Relaxed structures from a DFT study of a free-standing (001) film of 6 cation layers cut from anatase (I41/amd) TiO2; 2×2 cell, with 3 H2O taken up on each face per 57 Å² cell

They can include metastable forms, forms that only their symmetry keeps from distorting, and reference structures, such as a clean host or a free molecule. Many lattices were held, and may come from another functional. Learned potentials proposed many of the starting structures, and made any amorphous part.

A film (12 H, 54 O and 24 Ti atoms), relaxed in r2SCAN+rVV10:
90
Lattice="7.5494 0 0 0 7.5494 0 0 0 31" pbc="T T F"
H 7.157 4.159 7.02
H 4.099 6.703 7.261
H 5.926 0.398 7.471
H 7.04 1.52 7.514
O 4.183 0.062 7.572
O 6.898 0.552 7.606
O 7.344 3.439 7.631
H 5.084 5.575 9.044
O 4.116 5.536 9.134
O 7.348 5.716 9.115
O 3.536 1.992 9.223
Ti 3.766 0.199 9.411
H 1.452 1.924 9.439
Ti 7.514 3.913 9.436
O 0.485 1.902 9.53
Ti 7.527 7.499 9.571
Ti 3.737 3.73 9.794
O 1.936 7.35 9.861
O 5.656 0.198 9.972
O 5.696 3.618 9.992
O 1.897 4.055 9.963
O 3.772 0.052 11.511
O 0.009 7.427 11.487
O 3.775 3.693 11.616
O 0.008 3.886 11.583
Ti 1.925 7.514 11.893
Ti 5.631 7.543 11.915
Ti 5.746 3.747 11.97
Ti 1.815 3.786 11.978
O 1.83 1.877 12.308
O 5.6 5.658 12.324
O 5.749 1.872 12.359
O 1.971 5.665 12.364
O 1.858 3.77 13.921
O 5.684 3.766 13.933
O 1.891 7.547 13.897
O 5.649 7.54 13.921
Ti 1.881 1.869 14.3
Ti 5.672 1.868 14.33
Ti 1.892 5.674 14.332
Ti 5.657 5.664 14.309
O 0.002 1.868 14.736
O 3.774 1.892 14.703
O 3.774 5.646 14.727
O 0.001 5.667 14.711
O 1.887 1.891 16.286
O 5.664 1.878 16.313
O 1.887 5.651 16.312
O 5.665 5.66 16.291
Ti 0.007 1.887 16.717
Ti 3.77 1.894 16.683
Ti 7.544 5.646 16.699
Ti 3.785 5.652 16.706
O 3.766 0 17.082
O 3.78 3.771 17.096
O 7.545 3.764 17.126
O 0.02 7.545 17.097
O 0.038 1.887 18.717
O 3.718 1.893 18.665
O 7.477 5.649 18.664
O 3.835 5.655 18.683
Ti 3.707 0.012 19.048
Ti 3.779 3.768 19.091
Ti 7.51 3.781 19.124
Ti 0.08 7.526 19.064
O 5.663 0.04 19.438
O 1.897 7.443 19.421
O 5.653 3.752 19.531
O 1.878 3.879 19.523
O 3.75 0.103 21.029
O 0.018 7.356 21.027
O 3.778 3.649 21.052
O 7.497 3.912 21.139
Ti 5.678 7.486 21.264
O 1.452 1.883 21.518
Ti 1.921 3.848 21.455
H 0.484 1.865 21.56
Ti 5.638 3.992 21.569
Ti 1.932 7.415 21.588
O 1.959 5.611 21.916
O 5.536 5.762 21.886
O 5.868 1.693 22.023
H 5.724 1.881 22.963
O 2.134 0.323 23.4
O 2.548 3.256 23.428
O 5.246 3.65 23.441
H 2.412 2.287 23.5
H 3.526 3.407 23.527
H 5.396 4.433 23.98
H 2.337 7.123 23.969

A film (12 H, 54 O and 24 Ti atoms), relaxed in r2SCAN+rVV10:
90
Lattice="7.5494 0 0 0 7.5494 0 0 0 31" pbc="T T F"
H 0.384 7.165 7.013
H 3.436 4.623 7.247
H 0.501 2.26 7.504
H 1.614 3.382 7.46
O 0.199 0.337 7.622
O 0.643 3.227 7.596
O 3.349 3.716 7.56
H 2.461 5.754 9.028
O 0.195 5.612 9.108
O 3.429 5.793 9.118
O 4.007 1.788 9.214
H 6.093 1.855 9.425
Ti 3.778 3.581 9.399
Ti 0.03 7.414 9.428
O 7.059 1.877 9.521
Ti 0.02 3.828 9.561
Ti 3.806 0.048 9.783
O 5.609 3.977 9.848
O 1.849 0.158 9.983
O 1.888 3.581 9.961
O 5.647 7.274 9.953
O 3.771 3.737 11.496
O 7.536 3.897 11.478
O 3.769 0.081 11.604
O 7.537 7.451 11.574
Ti 1.911 3.787 11.906
Ti 5.617 3.814 11.878
Ti 1.8 0.032 11.962
Ti 5.729 7.546 11.965
O 1.807 1.907 12.347
O 5.705 1.903 12.299
O 1.938 5.673 12.319
O 5.581 5.665 12.348
O 1.866 0.014 13.928
O 5.685 0.011 13.91
O 1.901 3.79 13.909
O 5.65 3.782 13.882
Ti 1.886 1.914 14.319
Ti 5.658 1.912 14.293
Ti 1.888 5.666 14.306
Ti 5.657 5.656 14.312
O 3.776 1.896 14.709
O 7.542 1.922 14.71
O 3.772 5.676 14.713
O 7.546 5.654 14.705
O 1.888 1.92 16.29
O 5.654 1.897 16.291
O 1.884 5.655 16.295
O 5.658 5.674 16.287
Ti 3.771 1.912 16.707
Ti 7.543 1.913 16.681
Ti 3.773 5.656 16.688
Ti 7.542 5.665 16.694
O 0.014 0.014 17.072
O 3.746 0.011 17.09
O 3.778 3.782 17.118
O 7.53 3.79 17.091
O 0.074 1.907 18.653
O 3.726 1.903 18.701
O 3.85 5.665 18.652
O 7.493 5.673 18.681
Ti 0.081 0.032 19.038
Ti 3.702 7.546 19.035
Ti 3.813 3.814 19.122
Ti 7.52 3.787 19.094
O 5.662 0.08 19.395
O 1.894 7.451 19.425
O 5.659 3.737 19.504
O 1.895 3.896 19.523
O 0.034 0.158 21.016
O 7.543 3.582 21.039
O 3.784 7.274 21.047
Ti 5.626 0.048 21.217
O 3.822 3.978 21.153
Ti 1.863 3.827 21.44
O 2.373 1.876 21.48
H 3.34 1.854 21.573
Ti 5.653 3.581 21.601
Ti 1.852 7.414 21.572
O 5.425 1.787 21.786
O 1.686 5.612 21.893
O 6.002 5.793 21.883
H 6.971 5.753 21.972
O 1.68 0.338 23.377
O 1.236 3.225 23.404
O 6.076 3.716 23.44
H 1.377 2.257 23.495
H 0.265 3.38 23.54
H 5.989 4.624 23.753
H 1.492 7.167 23.987

A film (12 H, 54 O and 24 Ti atoms), relaxed in r2SCAN+rVV10:
90
Lattice="7.5494 0 0 0 7.5494 0 0 0 31" pbc="T T F"
H 3.366 4.158 7.016
H 0.227 0.908 7.123
H 2.217 0.283 7.467
H 3.28 1.459 7.515
O 0.485 0.092 7.566
O 3.183 0.486 7.596
O 3.55 3.429 7.617
H 1.266 5.589 8.918
O 3.581 5.703 9.113
O 7.284 1.989 9.205
O 0.323 5.57 9.151
Ti 0.007 0.169 9.411
H 5.226 1.919 9.44
Ti 3.73 3.896 9.424
O 4.258 1.894 9.522
Ti 3.771 7.474 9.574
Ti 7.504 3.73 9.774
O 5.719 7.344 9.858
O 1.892 0.193 9.964
O 1.911 3.615 9.974
O 5.664 4.053 9.956
O 0.003 0.084 11.505
O 3.791 7.422 11.491
O 7.544 3.687 11.597
O 3.774 3.896 11.572
Ti 1.865 0.003 11.908
Ti 5.707 7.526 11.891
Ti 1.961 3.757 11.956
Ti 5.584 3.793 11.962
O 1.984 1.88 12.347
O 5.595 1.886 12.302
O 1.813 5.665 12.317
O 5.76 5.671 12.349
O 5.667 0.005 13.884
O 1.902 3.774 13.918
O 5.629 3.778 13.912
O 1.873 7.547 13.916
Ti 1.893 1.877 14.317
Ti 5.651 1.879 14.295
Ti 1.875 5.669 14.304
Ti 5.666 5.681 14.314
O 3.777 1.876 14.727
O 7.544 1.901 14.691
O 3.772 5.674 14.696
O 7.546 5.652 14.721
O 1.887 1.908 16.289
O 5.659 1.871 16.291
O 1.886 5.641 16.294
O 5.658 5.682 16.287
Ti 3.773 1.9 16.709
Ti 7.547 1.902 16.675
Ti 3.773 5.644 16.679
Ti 7.544 5.654 16.701
O 0.022 0.003 17.073
O 3.786 3.771 17.113
O 7.524 3.778 17.087
O 3.741 7.548 17.089
O 0.075 1.897 18.647
O 3.85 5.653 18.645
O 3.727 1.892 18.704
O 7.494 5.661 18.684
Ti 0.083 0.022 19.036
Ti 3.703 7.533 19.031
Ti 3.815 3.803 19.119
Ti 7.52 3.774 19.092
O 5.663 0.068 19.392
O 1.895 7.439 19.424
O 5.66 3.726 19.501
O 1.896 3.885 19.519
O 0.034 0.15 21.013
O 7.543 3.567 21.036
O 3.785 7.261 21.045
O 3.823 3.968 21.149
Ti 5.626 0.036 21.214
Ti 1.863 3.816 21.436
O 2.373 1.865 21.476
H 3.34 1.844 21.568
Ti 5.654 3.569 21.598
Ti 1.853 7.403 21.569
O 5.423 1.776 21.782
O 1.684 5.6 21.888
O 6.005 5.781 21.877
H 6.973 5.742 21.966
O 1.682 0.327 23.374
O 1.239 3.214 23.4
O 6.079 3.705 23.436
H 1.381 2.247 23.491
H 0.267 3.369 23.537
H 5.994 4.613 23.749
H 1.495 7.156 23.984
